Relaxed structures: monolayer GeSe on Ru(0001)

The learned potential PET-MAD placed the sheet on the contact. DFT then relaxed the sheet and the contact's outer planes.

The sheet on a slab of the contact (Ge10Ru84Se10), relaxed in r2SCAN+rVV10:
104
Lattice="0 4.6279 0 -18.8415 0 0 0 0 29.7099" pbc="T T F"
Ru -17.496 0.771 7.037
Ru -14.804 0.771 7.037
Ru -12.112 0.771 7.037
Ru -9.421 0.771 7.037
Ru -6.729 0.771 7.037
Ru -4.037 0.771 7.037
Ru -1.346 0.771 7.037
Ru -16.15 3.085 7.037
Ru -13.458 3.085 7.037
Ru -10.767 3.085 7.037
Ru -8.075 3.085 7.037
Ru -5.383 3.085 7.037
Ru -2.692 3.085 7.037
Ru 0 3.085 7.037
Ru -16.15 0 9.089
Ru -13.458 0 9.089
Ru -10.767 0 9.089
Ru -8.075 0 9.089
Ru -5.383 0 9.089
Ru -2.692 0 9.089
Ru 0 0 9.089
Ru -17.496 2.314 9.089
Ru -14.804 2.314 9.089
Ru -12.112 2.314 9.089
Ru -9.421 2.314 9.089
Ru -6.729 2.314 9.089
Ru -4.037 2.314 9.089
Ru -1.346 2.314 9.089
Ru -17.496 0.771 11.222
Ru -14.804 0.771 11.222
Ru -12.112 0.771 11.222
Ru -9.421 0.771 11.222
Ru -6.729 0.771 11.222
Ru -4.037 0.771 11.222
Ru -1.346 0.771 11.222
Ru -16.15 3.085 11.222
Ru -13.458 3.085 11.222
Ru -10.767 3.085 11.222
Ru -8.075 3.085 11.222
Ru -5.383 3.085 11.222
Ru -2.692 3.085 11.222
Ru 0 3.085 11.222
Ru -16.15 0 13.38
Ru -13.458 0 13.38
Ru -10.767 0 13.38
Ru -8.075 0 13.38
Ru -5.383 0 13.38
Ru -2.692 0 13.38
Ru 0 0 13.38
Ru -17.496 2.314 13.38
Ru -14.804 2.314 13.38
Ru -12.112 2.314 13.38
Ru -9.421 2.314 13.38
Ru -6.729 2.314 13.38
Ru -4.037 2.314 13.38
Ru -1.346 2.314 13.38
Ru -17.496 0.771 15.51
Ru -14.804 0.771 15.51
Ru -12.112 0.771 15.51
Ru -9.421 0.771 15.51
Ru -6.729 0.771 15.51
Ru -4.037 0.771 15.51
Ru -1.346 0.771 15.51
Ru -16.15 3.085 15.51
Ru -13.458 3.085 15.51
Ru -10.767 3.085 15.51
Ru -8.075 3.085 15.51
Ru -5.383 3.085 15.51
Ru -2.692 3.085 15.51
Ru 0 3.085 15.51
Ru -8.123 0.014 17.549
Ru -5.383 0.018 17.541
Ru -2.643 0.014 17.549
Ru -14.803 2.337 17.539
Ru -17.474 2.294 17.587
Ru -12.134 2.294 17.586
Ru -9.444 2.273 17.596
Ru -1.323 2.272 17.596
Ru -18.832 4.611 17.559
Ru -16.147 4.608 17.578
Ru -13.461 4.608 17.578
Ru -10.776 4.611 17.559
Ru -6.721 2.292 17.679
Ru -4.045 2.292 17.679
Se -5.384 1.428 19.561
Ge -7.742 3.574 19.642
Ge -3.026 3.574 19.642
Ge -14.809 3.937 19.705
Ge -18.365 3.738 19.84
Ge -11.246 3.74 19.84
Se -16.574 1.983 19.999
Se -13.04 1.984 19.994
Se -9.481 1.976 20.198
Se -1.289 1.975 20.198
Se -7.249 4.229 22.129
Se -3.521 4.228 22.129
Ge -5.385 1.28 22.231
Se -14.806 4.412 22.522
Ge -9.151 1.252 22.719
Ge -1.619 1.251 22.719
Ge -16.707 1.403 22.695
Ge -12.906 1.405 22.691
Se -18.555 4.329 22.736
Se -11.058 4.331 22.733
